Relaxed point defects in SrCa3Hf4O12 (R3)

Each is one defect in a periodic cell, named by the atoms that it adds and removes. Nearby atoms may have rearranged, and its site needn't be the most stable one. Unless it was free, the lattice is the bulk crystal's, which may come from another functional.

One O vacancy (Ca12Hf16O47Sr4), relaxed in r2SCAN:
79
Lattice="11.3482 0 0 -17.0223 9.8278 0 5.6741 -3.2759 9.4592" pbc="T T T"
Hf 5.673 0.001 0.109
Hf 11.344 -0.002 0.094
Hf -2.839 4.918 0.111
Hf 2.834 4.913 0.108
O 2.331 3.217 1.139
O 1.697 0.392 1.182
O 7.381 0.385 1.181
O -1.209 1.277 1.165
O 4.48 1.285 1.178
O -3.363 3.233 1.166
O -6.802 5.306 1.175
O -1.129 5.303 1.198
O -9.714 6.175 1.215
O -4.033 6.205 1.178
O -11.871 8.137 1.161
O -6.198 8.146 1.166
Ca -0.001 3.257 1.593
Ca -5.678 3.279 1.657
Ca -14.189 8.198 1.653
Ca -8.511 8.185 1.659
Hf -2.839 1.642 2.483
Hf 2.836 1.647 2.479
Hf -5.677 6.558 2.49
Hf -0.008 6.551 2.505
O 8.888 -0.061 3.529
O 3.206 -0.049 3.536
O 1.174 2.222 3.507
O 6.85 2.163 3.533
O -1.547 2.825 3.521
O 4.118 2.823 3.528
O -5.298 4.858 3.534
O -7.343 7.078 3.531
O -1.664 7.09 3.526
O -4.4 7.742 3.535
O -10.08 7.705 3.557
Sr 0.006 0.026 3.794
Sr 5.671 0.003 3.809
Sr -8.512 4.919 3.806
Sr -2.835 4.918 3.799
Hf 2.832 -1.628 4.911
Hf 8.52 -1.629 4.916
Hf -5.676 3.28 4.908
Hf -0.012 3.295 4.898
O 4.567 -1.251 5.92
O 10.251 -1.248 5.917
O 1.646 -0.317 5.926
O 7.317 -0.321 5.925
O -0.528 1.583 5.897
O 5.136 1.587 5.919
O -3.95 3.664 5.925
O 1.719 3.691 5.9
O -6.875 4.58 5.927
O -1.209 4.561 5.93
O -3.372 6.506 5.921
O -9.016 6.526 5.954
Ca 0.007 6.538 6.308
Ca -2.836 1.649 6.353
Ca 2.835 1.657 6.353
Ca -5.68 6.553 6.351
Hf 0.003 0.009 7.22
Hf 5.673 0.001 7.223
Hf -8.512 4.922 7.228
Hf -2.844 4.921 7.226
O 9.608 0.4 8.243
O -1.639 6.235 8.247
O 6.213 -1.688 8.264
O 11.879 -1.695 8.254
O 3.938 0.387 8.266
O 1.201 1.327 8.254
O 6.867 1.322 8.262
O -2.315 3.226 8.272
O 3.372 3.214 8.255
O -4.583 5.3 8.256
O 1.092 5.294 8.254
O -7.312 6.228 8.264
Ca 2.834 -1.636 8.709
Ca 8.512 -1.632 8.7
Ca -5.681 3.281 8.722
Ca -0.011 3.28 8.719
